Relaxed structures: I-42d CuGaSe2(101) on I-42d CuInSe2(101)

1 cell of CuGaSe2(101) on 1 of CuInSe2(101), with [010] along [010]; the film is strained by +4.8% and +3.4% in the plane and −3.4% along its normal. The learned potential PET-MAD placed the film on the substrate, for up to three pairs of terminations. DFT then relaxed up to 6 Å on each side of the interface, with the rest of the substrate held and the rest of the film rigid, and the same atoms of each slab alone.

The interface (20 Cu, 10 Ga, 10 In and 40 Se atoms), relaxed in r2SCAN+rVV10:
80
Lattice="5.7861 0 0 2.893 6.4874 0 0 0 64" pbc="T T F"
Se 1.609 2.059 7.488
Cu 5.787 0.679 8.262
Cu 6.081 3.376 8.856
Se 7.09 5.729 9.036
In 2.775 1.387 9.68
Se 4.431 3.284 10.494
In 2.871 5.309 11.084
Se 1.455 0.802 11.886
Cu 5.786 2.654 12.378
Se 7.058 4.598 13.025
Cu 2.893 0.055 13.673
Se 4.34 1.922 14.164
In 2.893 3.944 14.967
Se 4.514 5.888 15.615
In 5.786 1.345 16.262
Se 7.233 3.368 17.066
Cu 5.786 5.234 17.557
Se 4.165 0.691 18.204
Cu 2.893 2.635 18.852
Se 4.34 4.502 19.342
In 5.786 0.037 20.146
Se 1.621 1.981 20.794
In 5.786 3.926 21.441
Se 7.233 5.948 22.245
Cu 2.893 1.327 22.736
Se 4.165 3.271 23.383
Cu 2.893 5.216 24.03
Se 1.446 0.595 24.521
In 5.786 2.617 25.325
Se 7.407 4.561 25.972
In 2.893 0.018 26.62
Se 4.337 2.039 27.417
Cu 2.89 3.901 27.913
Se 4.16 5.85 28.548
Cu 5.782 1.307 29.203
Se 1.44 3.17 29.692
In 5.782 5.2 30.486
Se 4.516 0.646 31.138
In 2.89 2.584 31.787
Se 4.329 4.61 32.566
Cu 8.648 6.458 33.105
Se 1.302 1.887 33.74
Cu 5.769 3.829 34.355
Se 7.131 5.776 34.851
Ga 2.814 1.204 35.524
Se 4.227 3.146 36.093
Ga 2.813 5.086 36.682
Se 1.341 0.518 37.342
Cu 5.741 2.447 37.868
Se 7.117 4.362 38.482
Cu 5.763 6.309 39.097
Se 4.233 1.782 39.651
Ga 2.827 3.729 40.303
Se 4.239 5.687 40.891
Ga 5.721 1.155 41.482
Se 7.126 3.104 42.133
Cu 5.763 5.064 42.688
Se 4.224 0.525 43.303
Cu 2.87 2.472 43.918
Se 4.233 4.433 44.471
Ga 8.613 6.38 45.124
Se 1.346 1.85 45.712
Ga 5.721 3.806 46.303
Se 7.126 5.755 46.954
Cu 2.869 1.228 47.508
Se 4.224 3.176 48.123
Cu 2.87 5.123 48.738
Se 1.34 0.596 49.292
Ga 5.72 2.543 49.945
Se 7.132 4.501 50.533
Ga 5.721 6.457 51.123
Se 4.253 1.87 51.773
Cu 2.876 3.817 52.342
Se 4.245 5.757 52.925
Cu 5.671 1.116 53.618
Se 7.071 3.103 54.045
Ga 5.721 5.124 54.788
Ga 3.247 2.623 55.315
Se 4.271 0.479 55.504
Se 4.271 4.341 56.512

The strained slab of I-42d CuGaSe2(101) alone (10 Cu, 10 Ga and 20 Se atoms), relaxed in r2SCAN+rVV10:
40
Lattice="5.7861 0 0 2.893 6.4874 0 0 0 38.4" pbc="T T F"
Se 1.646 1.915 7.663
Cu 5.717 0.59 8.274
Cu 6.011 3.235 8.94
Se 7.019 5.676 9.101
Ga 2.725 1.184 9.655
Se 4.164 3.126 10.334
Ga 2.801 5.113 10.907
Se 1.338 0.523 11.577
Cu 5.727 2.459 12.068
Se 7.117 4.362 12.713
Cu 5.763 6.309 13.328
Se 4.233 1.782 13.882
Ga 2.827 3.729 14.534
Se 4.239 5.687 15.122
Ga 5.721 1.155 15.713
Se 7.126 3.104 16.364
Cu 5.763 5.064 16.919
Se 4.224 0.525 17.533
Cu 2.87 2.472 18.149
Se 4.233 4.433 18.703
Ga 8.613 6.38 19.355
Se 1.346 1.85 19.943
Ga 5.721 3.806 20.534
Se 7.126 5.755 21.185
Cu 2.869 1.228 21.739
Se 4.224 3.176 22.354
Cu 2.87 5.123 22.969
Se 1.34 0.596 23.523
Ga 5.72 2.543 24.176
Se 7.132 4.501 24.764
Ga 5.721 6.457 25.354
Se 4.253 1.87 26.004
Cu 2.876 3.817 26.573
Se 4.245 5.757 27.156
Cu 5.671 1.116 27.849
Se 7.071 3.103 28.276
Ga 5.721 5.124 29.019
Ga 3.247 2.623 29.546
Se 4.271 0.479 29.735
Se 4.271 4.341 30.743

The interface (20 Cu, 10 Ga, 10 In and 40 Se atoms), relaxed in r2SCAN+rVV10:
80
Lattice="5.7861 0 0 2.893 6.4874 0 0 0 64" pbc="T T F"
Se 7.171 5.8 7.547
Se 4.601 3.359 8.715
In 3.33 1.174 8.923
In 2.916 5.156 9.49
Se 1.32 0.78 10.451
Cu 5.642 2.715 10.772
Se 7.078 4.567 11.485
Cu 2.911 0.029 12.114
Se 4.328 1.921 12.642
In 2.893 3.944 13.436
Se 4.514 5.888 14.084
In 5.786 1.345 14.731
Se 7.233 3.368 15.535
Cu 5.786 5.234 16.026
Se 4.165 0.691 16.673
Cu 2.893 2.635 17.32
Se 4.34 4.502 17.811
In 5.786 0.037 18.615
Se 1.621 1.981 19.262
In 5.786 3.926 19.91
Se 7.233 5.948 20.714
Cu 2.893 1.327 21.204
Se 4.165 3.271 21.852
Cu 2.893 5.216 22.499
Se 1.446 0.595 22.99
In 5.786 2.617 23.794
Se 7.407 4.561 24.441
In 2.893 0.018 25.089
Se 4.34 2.041 25.892
Cu 2.893 3.907 26.383
Se 4.165 5.852 27.031
Cu 5.786 1.309 27.672
Se 1.45 3.167 28.167
In 5.792 5.196 28.963
Se 4.527 0.641 29.61
In 2.902 2.58 30.261
Se 4.344 4.604 31.043
Cu 8.66 6.453 31.573
Se 1.315 1.877 32.216
Cu 5.789 3.821 32.833
Se 7.146 5.768 33.323
Ga 2.827 1.194 33.998
Se 4.246 3.133 34.568
Ga 2.835 5.074 35.151
Se 1.362 0.499 35.822
Cu 5.771 2.441 36.337
Se 7.14 4.359 36.953
Cu 5.772 6.268 37.588
Se 4.258 1.722 38.104
Ga 2.833 3.626 38.757
Se 4.246 5.583 39.345
Ga 5.727 1.051 39.936
Se 1.346 3.001 40.587
Cu 5.769 4.961 41.142
Se 4.23 0.421 41.756
Cu 2.876 2.369 42.371
Se 4.24 4.329 42.925
Ga 2.833 6.276 43.578
Se 1.353 1.747 44.166
Ga 5.727 3.702 44.756
Se 7.132 5.651 45.408
Cu 2.876 1.124 45.962
Se 4.23 3.072 46.577
Cu 2.876 5.019 47.192
Se 1.347 0.492 47.746
Ga 5.727 2.44 48.398
Se 7.139 4.397 48.986
Ga 5.727 6.353 49.577
Se 4.239 1.815 50.228
Cu 2.876 3.775 50.783
Se 4.23 5.723 51.398
Cu 5.751 1.14 52.039
Se 7.132 3.076 52.534
Ga 5.698 4.967 53.203
Se 4.172 0.465 53.764
Ga 2.737 2.406 54.454
Se 4.128 4.415 54.997
Cu 0.233 0.388 55.174
Cu 5.737 3.024 55.792
Se 1.654 1.706 56.453

The strained slab of I-42d CuGaSe2(101) alone (10 Cu, 10 Ga and 20 Se atoms), relaxed in r2SCAN+rVV10:
40
Lattice="5.7861 0 0 2.893 6.4874 0 0 0 38.4" pbc="T T F"
Se 7.178 5.739 7.658
Se 4.276 3.113 8.668
Ga 3.259 0.966 8.856
Ga 2.838 4.959 9.383
Se 1.294 0.494 10.122
Cu 5.677 2.476 10.552
Se 7.146 4.328 11.241
Cu 5.775 6.269 11.829
Se 4.258 1.727 12.396
Ga 2.833 3.626 13.047
Se 4.246 5.583 13.635
Ga 5.727 1.051 14.225
Se 1.346 3.001 14.877
Cu 5.769 4.961 15.431
Se 4.23 0.421 16.046
Cu 2.876 2.369 16.661
Se 4.24 4.329 17.215
Ga 2.833 6.276 17.867
Se 1.353 1.747 18.456
Ga 5.727 3.702 19.046
Se 7.132 5.651 19.697
Cu 2.876 1.124 20.252
Se 4.23 3.072 20.866
Cu 2.876 5.019 21.482
Se 1.347 0.492 22.036
Ga 5.727 2.44 22.688
Se 7.139 4.397 23.276
Ga 5.727 6.353 23.867
Se 4.239 1.815 24.518
Cu 2.876 3.775 25.072
Se 4.23 5.723 25.687
Cu 5.751 1.14 26.329
Se 7.132 3.076 26.823
Ga 5.698 4.967 27.492
Se 4.172 0.465 28.053
Ga 2.737 2.406 28.744
Se 4.128 4.415 29.287
Cu 0.233 0.388 29.464
Cu 5.737 3.024 30.082
Se 1.654 1.706 30.742

The interface (20 Cu, 10 Ga, 10 In and 40 Se atoms), relaxed in r2SCAN+rVV10:
80
Lattice="5.7861 0 0 2.893 6.4874 0 0 0 64" pbc="T T F"
Se 1.609 2.059 7.402
Cu 5.787 0.679 8.176
Cu 6.081 3.376 8.771
Se 7.09 5.729 8.95
In 2.775 1.387 9.594
Se 4.431 3.284 10.409
In 2.871 5.309 10.998
Se 1.455 0.802 11.8
Cu 5.786 2.654 12.292
Se 7.058 4.598 12.939
Cu 2.893 0.055 13.587
Se 4.34 1.922 14.078
In 2.893 3.944 14.882
Se 4.514 5.888 15.529
In 5.786 1.345 16.176
Se 7.233 3.368 16.98
Cu 5.786 5.234 17.471
Se 4.165 0.691 18.118
Cu 2.893 2.635 18.766
Se 4.34 4.502 19.257
In 5.786 0.037 20.06
Se 1.621 1.981 20.708
In 5.786 3.926 21.355
Se 7.233 5.948 22.159
Cu 2.893 1.327 22.65
Se 4.165 3.271 23.297
Cu 2.893 5.216 23.945
Se 1.446 0.595 24.435
In 5.786 2.617 25.239
Se 7.407 4.561 25.887
In 2.893 0.018 26.534
Se 4.345 2.033 27.333
Cu 2.905 3.902 27.816
Se 4.166 5.844 28.48
Cu 5.722 1.272 29.156
Se 1.437 3.142 29.571
In 5.853 5.213 30.37
Se 4.56 0.602 31.124
In 2.916 2.516 31.614
Se 4.276 4.617 32.412
Se 1.269 1.82 33.568
Ga 5.75 3.829 34.207
Se 7.165 5.735 34.633
Ga 2.876 1.121 35.322
Se 4.242 3.087 35.974
Cu 2.822 5.044 36.442
Se 1.343 0.448 37.1
Cu 5.762 2.362 37.729
Se 7.147 4.304 38.248
Ga 5.721 6.204 38.907
Se 4.239 1.674 39.495
Ga 2.828 3.629 40.086
Se 4.233 5.578 40.737
Cu 5.763 1.051 41.291
Se 7.117 2.999 41.906
Cu 5.763 4.946 42.521
Se 4.234 0.419 43.075
Ga 2.827 2.367 43.727
Se 4.239 4.324 44.316
Ga 2.828 6.28 44.906
Se 1.34 1.742 45.557
Cu 5.763 3.702 46.112
Se 7.117 5.65 46.727
Cu 2.87 1.11 47.342
Se 4.234 3.07 47.896
Ga 2.827 5.018 48.548
Se 1.346 0.488 49.136
Ga 5.721 2.443 49.727
Se 7.126 4.393 50.378
Cu 5.763 6.353 50.932
Se 4.224 1.813 51.547
Cu 2.852 3.718 52.189
Se 4.233 5.654 52.684
Ga 5.692 1.058 53.353
Se 7.059 3.043 53.913
Ga 5.624 4.984 54.604
Se 4.122 0.506 55.147
Cu 3.12 2.966 55.324
Cu 2.838 5.602 55.942
Se 4.54 4.284 56.602
